Relaxed surfaces of Cs2Ga2Te5 (C2/c)

Miller indices refer to the conventional cell with roughly a = 13.7 Å, b = 7.8 Å, c = 13.9 Å, beta = 108.2°. A slab's termination, or an adsorbate's site, needn't be the most stable one. Unless it was free, the lattice is the bulk crystal's, which may come from another functional.

A (110) slab (8 Cs, 8 Ga and 20 Te atoms), relaxed in r2SCAN+rVV10:
36
Lattice="7.9129 0 0 -3.4956 13.5868 0 0 0 28.4053" pbc="T T F"
Te -0.189 2.437 8.121
Cs 3.822 2.336 8.888
Cs 1.869 9.059 9.045
Te 0.818 4.815 9.053
Te -1.936 10.366 9.372
Te 4.607 6.191 9.492
Te 2.514 12.839 10.144
Ga 7.38 1.47 10.54
Ga -1.156 5.3 10.715
Ga 5.49 8.272 10.828
Ga -3.053 12.023 11.03
Te 1.731 0.662 11.617
Te 6.193 3.18 12.117
Te -0.284 7.384 12.087
Te 3.526 8.675 12.538
Cs 2.43 4.616 12.761
Cs 0.62 11.351 13.185
Te 4.621 11.021 13.455
Te 3.788 1.557 14.95
Cs -0.124 1.227 15.22
Cs -1.934 7.962 15.644
Te 4.883 3.903 15.867
Te 0.78 5.194 16.319
Te 2.216 9.398 16.289
Te -1.235 11.916 16.788
Ga 3.549 0.555 17.375
Ga 2.919 4.306 17.577
Ga 1.652 7.278 17.691
Ga 1.029 11.108 17.865
Te 2.399 13.326 18.261
Te 3.802 6.387 18.913
Te 2.432 2.212 19.033
Cs 6.54 3.519 19.361
Te -0.322 7.763 19.352
Cs 4.587 10.242 19.517
Te 0.685 10.141 20.284

A (100) slab (8 Cs, 8 Ga and 20 Te atoms), relaxed in r2SCAN+rVV10:
36
Lattice="7.8775 0 0 0 14.0293 0 0 0 27.913" pbc="T T F"
Cs 4.337 1.046 8.635
Cs 3.54 8.061 8.635
Te 0.423 0.268 8.656
Te 7.454 7.282 8.656
Te 2.429 4.43 9.612
Te 5.449 11.444 9.612
Ga 0.104 5.402 10.401
Ga 7.774 12.416 10.401
Ga 0.189 1.607 10.907
Te 6.28 3.498 10.867
Ga 7.688 8.621 10.907
Te 1.597 10.513 10.867
Te 2.525 2.595 11.654
Te 5.352 9.61 11.654
Te 0.381 6.76 12.663
Te 7.497 13.774 12.663
Cs 4.105 5.831 13.201
Cs 3.772 12.846 13.201
Cs 0.167 3.155 14.712
Cs 7.711 10.169 14.712
Te 4.319 2.227 15.25
Te 3.558 9.241 15.25
Te 6.464 6.391 16.259
Te 1.413 13.406 16.259
Ga 3.749 0.365 17.006
Te 2.341 5.488 17.046
Ga 4.128 7.38 17.006
Te 5.536 12.503 17.046
Ga 4.042 3.585 17.512
Ga 3.835 10.599 17.512
Te 6.368 4.557 18.301
Te 1.51 11.571 18.301
Cs 7.479 0.926 19.278
Te 3.516 1.704 19.257
Cs 0.398 7.94 19.278
Te 4.362 8.719 19.257

A (112) slab (12 Cs, 12 Ga and 30 Te atoms), relaxed in r2SCAN+rVV10 with the first 20 atoms held:
54
Lattice="7.9129 0 0 -3.5663 20.6433 0 0 0 30.2763" pbc="T T F"
Te 0.854 15.129 12.637
Te 2.997 0.43 13.191
Te 4.641 15.916 13.714
Te -1.747 11.879 13.825
Te 2.12 5.135 14.109
Ga -1.169 14.391 14.156
Ga 4.429 3.882 14.317
Te 3.73 8.847 14.824
Cs -0.177 8.345 14.879
Cs 1.811 18.422 15.089
Cs 2.465 12.594 15.187
Cs 0.107 2.028 15.397
Te 4.112 1.525 15.452
Ga 3.413 6.491 15.959
Ga -2.468 16.625 16.12
Te 5.722 5.238 16.168
Te -1.89 19.137 16.452
Te -0.365 15.1 16.562
Te 4.845 9.943 17.085
Te 3.422 15.887 17.639
Te 3.985 18.457 7.85
Te 4.171 0.348 9.296
Te 2.389 16.784 9.481
Te 5.972 10.282 9.719
Ga 2.579 19.4 9.802
Te 0.119 6.377 10.126
Ga 0.048 8.795 10.333
Te -0.193 14.033 10.337
Cs 1.326 2.86 10.686
Cs 3.769 13.363 10.699
Cs -1.47 17.841 10.724
Cs 3.993 7.1 11.032
Ga -0.609 11.704 11.482
Ga 4.998 1.148 11.647
Te 1.626 10.299 11.725
Te 5.603 3.653 11.999
Te 3.567 20.282 12.045
Te 0.709 10.735 18.231
Te 2.239 6.72 18.277
Te 6.217 0.074 18.551
Ga 2.845 9.225 18.629
Ga -3.028 19.312 18.795
Cs 3.849 3.273 19.244
Cs 6.516 7.513 19.59
Cs -2.167 13.176 19.552
Cs 0.507 17.654 19.578
Ga -0.119 1.578 19.943
Te 4.469 16.984 19.939
Te -0.19 3.996 20.15
Ga 1.696 11.616 20.474
Te 1.871 0.091 20.557
Te 1.887 14.232 20.796
Te 3.671 10.024 20.98
Te 0.291 12.559 22.426

A (10-1) slab (8 Cs, 8 Ga and 20 Te atoms), relaxed in r2SCAN+rVV10 with the first 12 atoms held:
36
Lattice="7.8775 0 0 0 16.5704 0 0 0 26.3931" pbc="T T F"
Ga 4.081 7.482 11.794
Ga 7.735 15.767 11.794
Te 0.349 1.759 12.152
Te 3.59 10.044 12.152
Cs 4.124 2.696 12.638
Cs 7.692 10.982 12.638
Cs 0.186 5.589 13.756
Cs 3.753 13.874 13.756
Te 4.288 6.526 14.241
Te 7.528 14.812 14.241
Ga 0.142 0.803 14.599
Ga 3.796 9.089 14.599
Cs 7.755 1.517 8.363
Cs 4.061 9.802 8.363
Te 3.716 2.28 8.546
Te 0.223 10.565 8.546
Ga 4.021 4.559 9.38
Ga 7.795 12.844 9.38
Te 6.463 4.914 10.136
Te 5.353 13.199 10.136
Te 2.379 6.33 10.179
Te 1.56 14.615 10.179
Te 6.43 7.614 10.628
Te 5.386 15.899 10.628
Te 2.491 0.672 15.765
Te 1.447 8.957 15.765
Te 6.318 1.955 16.214
Te 5.498 10.24 16.214
Te 2.525 3.371 16.257
Te 1.414 11.657 16.257
Ga 0.082 3.726 17.014
Ga 3.856 12.012 17.014
Te 7.655 6.005 17.847
Te 4.162 14.291 17.847
Cs 3.816 6.768 18.03
Cs 0.122 15.053 18.03

A (11-2) slab (12 Cs, 12 Ga and 30 Te atoms), relaxed in r2SCAN+rVV10:
54
Lattice="7.9129 0 0 -3.425 17.7902 0 0 0 31.1955" pbc="T T F"
Te 4.404 16.054 7.96
Cs 5.031 1.173 8.284
Cs -1.184 8.552 8.367
Te 1.116 0.631 8.745
Te 2.869 7.878 8.708
Ga -2.401 14.401 9.48
Ga 3.552 5.696 9.579
Te 4.777 11.993 9.925
Te 5.988 5.019 10.172
Te 2.201 3.626 10.344
Te 0.971 10.841 10.805
Te -0.4 14.883 10.974
Ga -1.055 12.371 11.526
Ga 4.494 3.415 11.652
Te 5.323 0.968 11.96
Te -0.066 8.587 11.985
Cs 1.315 0.201 12.548
Cs 3.901 8.781 12.486
Cs 2.538 13.459 13.332
Cs 0.317 4.875 13.593
Te 4.335 4.685 13.967
Te -1.718 12.006 14.032
Ga -0.464 9.753 14.301
Ga 4.975 0.956 14.527
Te 3.056 2.606 15.236
Te 0.864 16.358 15.377
Te 6.22 7.848 15.645
Te 1.835 10.061 15.551
Te 7.19 1.551 15.818
Te -2.914 15.303 15.959
Ga 3.079 16.953 16.668
Ga 0.605 8.156 16.894
Te 1.859 5.903 17.164
Te 3.719 13.224 17.228
Cs -0.176 13.035 17.603
Cs 5.517 4.45 17.863
Cs -1.174 17.708 18.647
Cs 4.153 9.128 18.709
Te 0.208 9.322 19.21
Te 2.731 16.941 19.236
Ga 3.56 14.495 19.544
Ga 1.196 5.538 19.67
Te 0.541 3.026 20.222
Te -0.83 7.068 20.39
Te -2.059 14.283 20.852
Te 2.067 12.89 21.023
Te 3.278 5.916 21.27
Ga 4.503 12.214 21.616
Ga 2.542 3.508 21.715
Te 5.185 10.031 22.488
Te -0.975 17.278 22.45
Cs 1.326 9.357 22.829
Cs 3.023 16.736 22.911
Te 3.65 1.856 23.235

A (11-2) slab (16 Cs, 16 Ga and 40 Te atoms), relaxed in r2SCAN+rVV10:
72
Lattice="7.9129 0 0 -3.425 17.7902 0 0 0 36.3562" pbc="T T F"
Te 4.337 16.056 7.995
Cs 4.952 1.084 8.375
Cs -1.231 8.562 8.386
Te 2.808 7.85 8.717
Te 1.067 0.619 8.796
Ga -2.391 14.395 9.441
Ga 3.532 5.678 9.577
Te 4.805 11.99 9.919
Te 5.988 5.073 10.16
Te 2.239 3.583 10.384
Te 1.005 10.813 10.768
Te -0.316 14.885 10.821
Ga -0.985 12.392 11.46
Ga 4.541 3.485 11.689
Te 5.573 1.124 12.044
Te -0.083 8.62 12.021
Cs 3.886 8.794 12.496
Cs 1.449 0.125 12.595
Cs 2.537 13.474 13.302
Cs 0.239 4.81 13.55
Te 4.283 4.756 13.997
Te -1.617 12.138 13.982
Ga -0.461 9.838 14.318
Ga 5.03 0.996 14.573
Te 3.049 2.614 15.205
Te 0.805 16.401 15.318
Te 1.833 10.063 15.592
Te 6.153 7.988 15.671
Te 7.153 1.492 16.049
Te -2.957 15.372 15.969
Ga 2.95 16.87 16.774
Ga 0.554 8.185 16.924
Te 1.725 5.871 17.061
Te 3.865 13.097 17.056
Cs -0.051 13.143 17.572
Cs 5.45 4.527 17.81
Cs 2.108 0.069 18.546
Cs 4.184 9.243 18.784
Te 0.268 9.289 19.3
Te 2.408 16.516 19.295
Ga 3.579 14.202 19.432
Ga 1.183 5.517 19.583
Te 0.405 3.104 20.307
Te -0.823 7.014 20.387
Te -2.02 14.398 20.686
Te 2.3 12.323 20.764
Te 3.328 5.986 21.038
Te 4.509 1.982 21.151
Ga 2.528 3.6 21.783
Ga 4.594 12.549 22.039
Te 5.75 10.248 22.374
Te -0.149 17.63 22.359
Cs 3.894 17.576 22.806
Cs 1.596 8.913 23.054
Cs 6.109 4.471 23.761
Cs 0.247 13.592 23.86
Te 1.985 3.472 24.312
Te 4.216 13.766 24.335
Ga 3.017 1.111 24.667
Ga 5.118 9.994 24.896
Te 4.449 7.501 25.535
Te 3.128 11.574 25.588
Te 5.319 1.013 25.972
Te -1.855 17.314 26.196
Te -0.672 10.397 26.437
Ga 0.601 16.708 26.779
Ga -1.388 7.992 26.915
Te 6.491 3.977 27.56
Te 1.325 14.537 27.639
Cs 2.606 3.513 27.981
Cs -2.549 13.825 27.97
Te -0.204 6.33 28.361

A (22-1) slab (16 Cs, 16 Ga and 40 Te atoms), relaxed in r2SCAN+rVV10 with the first 28 atoms held:
72
Lattice="7.9129 0 0 -2.9996 27.0233 0 0 0 30.4905" pbc="T T F"
Ga 1.594 8.733 12.719
Ga 2.894 5.848 13.441
Cs 4.594 12.286 14.127
Cs -1.543 22.774 14.051
Ga 3.484 2.13 14.172
Te 3.698 8.23 14.225
Te -0.428 9.564 14.189
Te 2.669 24.302 14.237
Te -0.809 26.86 14.236
Te 0.687 12.046 14.572
Te 4.297 16.403 14.985
Te 5.793 1.589 15.321
Te 2.315 4.148 15.32
Te 1.286 20.219 15.332
Cs 0.39 16.163 15.43
Te 5.412 18.886 15.368
Ga 1.5 26.32 15.385
Cs 6.527 5.675 15.506
Ga 2.09 22.601 16.116
Ga 3.39 19.716 16.838
Cs 1.953 9.619 17.449
Cs -2.822 26.155 17.525
Te 6.164 11.146 17.634
Te 2.687 13.705 17.633
Ga 3.98 15.998 17.569
Te 4.194 22.098 17.622
Te 0.068 23.432 17.586
Te 1.183 25.914 17.969
Te 0.331 15.702 8.189
Te 1.294 18.26 8.421
Te 5.071 19.845 8.709
Cs 4.331 15.776 8.93
Te 5.199 24.366 8.89
Ga -1.864 22.071 9.433
Ga -0.63 19.138 9.97
Cs 1.883 25.341 10.681
Cs 5.859 9.011 10.753
Te 2.088 10.425 10.801
Ga -0.004 15.327 10.762
Te -1.363 13.068 10.883
Te 0.183 21.528 10.86
Te -1.85 25.614 11.273
Te 3.785 2.473 11.571
Te -1.165 17.404 11.853
Te 4.888 4.964 11.953
Te 0.773 6.363 11.964
Ga 0.953 12.45 11.977
Te 2.247 14.756 12.01
Cs 2.907 18.799 12.089
Cs -0.059 2.368 12.166
Te -0.109 3.251 18.436
Cs 3.913 2.958 18.707
Te 1.04 5.734 18.692
Te -1.595 15.456 18.667
Te 2.853 18.038 18.749
Te 4.845 7.046 18.804
Ga 4.995 13.175 18.803
Cs -0.938 19.405 18.811
Ga 5.658 9.445 19.555
Ga 7 6.566 20.252
Cs 0.643 12.766 20.678
Cs 2.471 23.882 20.897
Ga -0.271 2.87 21.047
Te -0.109 8.95 20.989
Te 3.667 10.297 21.043
Te 6.25 0.634 21.052
Te -1.551 24.529 21.121
Te 4.679 12.825 21.387
Ga -2.235 26.855 21.484
Te 2.033 2.009 21.99
Cs 2.752 6.173 22.155
Te 6.656 4.946 22.255

A (111) slab (8 Cs, 8 Ga and 20 Te atoms), relaxed in r2SCAN+rVV10 with the first 15 atoms held:
36
Lattice="7.9129 0 0 0.4255 16.084 0 0 0 28.5547" pbc="T T F"
Te 2.245 6.068 12.099
Te 2.102 13.77 12.617
Ga 1.524 11.264 12.993
Cs 6.456 7.132 13.211
Te 3.627 9.921 13.839
Te 7.722 3.431 13.898
Cs 3.815 2.964 14.09
Te 6.537 15.75 14.237
Te 7.414 10.975 14.656
Ga 0.933 14.604 14.784
Ga 7.405 1.48 15.64
Te 0.924 5.109 15.768
Te 1.801 0.334 16.187
Cs 4.524 13.12 16.334
Te 0.616 12.653 16.526
Te 3.741 7.2 8.139
Te 2.024 3.421 8.595
Cs 7.737 6.702 8.779
Ga 4.015 2.159 9.588
Ga 3.382 5.278 9.877
Te 4.789 8.88 10.035
Te 4.51 15.858 10.045
Te 5.608 3.977 10.506
Cs 0.051 0.717 10.731
Te 0.689 9.928 10.894
Cs 5.724 12.64 11.55
Ga 2.794 8.593 11.724
Te 4.699 6.149 16.694
Cs 1.855 8.871 17.257
Ga 6.837 4.8 17.462
Te 6.286 2.295 17.849
Te 5.992 10.185 18.21
Ga 5.723 7.589 18.604
Cs 2.497 3.282 18.75
Te 7.702 6.193 19.509
Te 4.339 9.061 20.214

A (20-1) slab (8 Cs, 8 Ga and 20 Te atoms), relaxed in r2SCAN+rVV10:
36
Lattice="7.8775 0 0 3.9387 13.7332 0 0 0 27.8976" pbc="T T F"
Te 2.526 7.331 8.333
Ga 8.056 4.014 8.662
Te 6.369 5.888 8.667
Te 7.446 10.214 8.893
Cs 4.002 0.759 9.019
Te 7.878 1.563 8.954
Te 2.631 4.691 9.064
Cs 3.622 11.016 9.17
Ga 8.079 7.711 9.466
Ga 7.665 10.272 11.516
Te 5.31 13.344 11.771
Cs 4.18 6.763 12.065
Te 8.244 7.781 12.113
Te 9.404 12.082 12.227
Te 4.427 2.62 12.36
Cs 8.267 3.542 12.486
Te 5.377 10.753 12.737
Ga 3.707 0.142 12.921
Ga 4.17 2.689 14.976
Te 6.44 5.811 15.161
Cs 11.427 13.022 15.412
Te 3.45 0.211 15.537
Te 2.412 4.482 15.671
Te 3.572 8.783 15.785
Cs 7.636 9.801 15.833
Te 6.506 3.22 16.127
Ga 4.152 6.292 16.382
Ga 3.737 8.854 18.431
Cs 8.194 5.548 18.728
Te 9.186 11.873 18.834
Te 7.877 1.268 18.944
Cs 3.875 2.072 18.879
Te 4.37 6.35 19.005
Te 5.447 10.676 19.23
Ga 3.76 12.55 19.236
Te 9.291 9.233 19.565

A (001) slab (4 Cs, 4 Ga and 10 Te atoms), relaxed in r2SCAN+rVV10:
18
Lattice="7.8775 0 0 -3.9387 6.8629 0 0 0 28.1878" pbc="T T F"
Te -0.364 6.096 8.145
Ga -0.411 3.919 9.234
Cs 3.714 6.094 9.202
Te 5.327 2.409 9.474
Te 1.552 3.034 10.667
Te 5.396 3.638 11.95
Cs -0.187 6.862 12.162
Ga -0.128 2.643 12.616
Te 7.552 0.117 13.312
Te 0.325 3.914 14.876
Ga 0.128 1.387 15.571
Cs 4.126 4.032 16.025
Te 2.481 0.393 16.238
Te 6.325 0.997 17.52
Te 2.551 1.621 18.714
Ga 0.411 0.111 18.954
Cs 0.225 4.799 18.986
Te 4.303 4.798 20.043

A (11-1) slab (8 Cs, 8 Ga and 20 Te atoms), relaxed in r2SCAN+rVV10 with the first 12 atoms held:
36
Lattice="7.9129 0 0 0.4961 14.2782 0 0 0 30.3131" pbc="T T F"
Ga 1.004 13.047 12.868
Te 0.79 7.109 14.268
Ga 1.594 9.609 14.463
Te 4.916 5.822 14.62
Te 3.801 3.32 14.839
Cs 4.594 13.395 14.985
Cs 7.806 3.192 15.328
Te 0.687 13.268 15.474
Te 7.485 10.765 15.693
Ga 2.894 6.979 15.85
Te 3.698 9.479 16.045
Ga 3.484 3.541 17.445
Te 0.716 3.53 8.156
Te 7.751 0.935 8.4
Cs 3.704 0.822 9.141
Te 7.05 7.159 9.699
Ga 7.051 4.729 9.816
Ga 7.308 1.113 10.975
Cs 2.857 6.023 11.1
Te 5.83 3.227 11.459
Te 6.565 13.194 11.645
Te 2.184 10.81 12.223
Te 1.639 1.085 12.34
Cs 5.98 9.46 12.445
Cs 6.421 7.128 17.868
Te 2.353 1.224 17.973
Te 2.303 5.777 18.09
Te 5.836 3.394 18.668
Te 6.57 13.36 18.855
Cs 1.631 10.565 19.213
Ga 4.597 1.196 19.338
Ga 5.35 11.858 20.497
Te 5.351 9.429 20.614
Cs 0.288 1.487 21.172
Te 4.153 1.374 21.913
Te 3.772 13.057 22.157
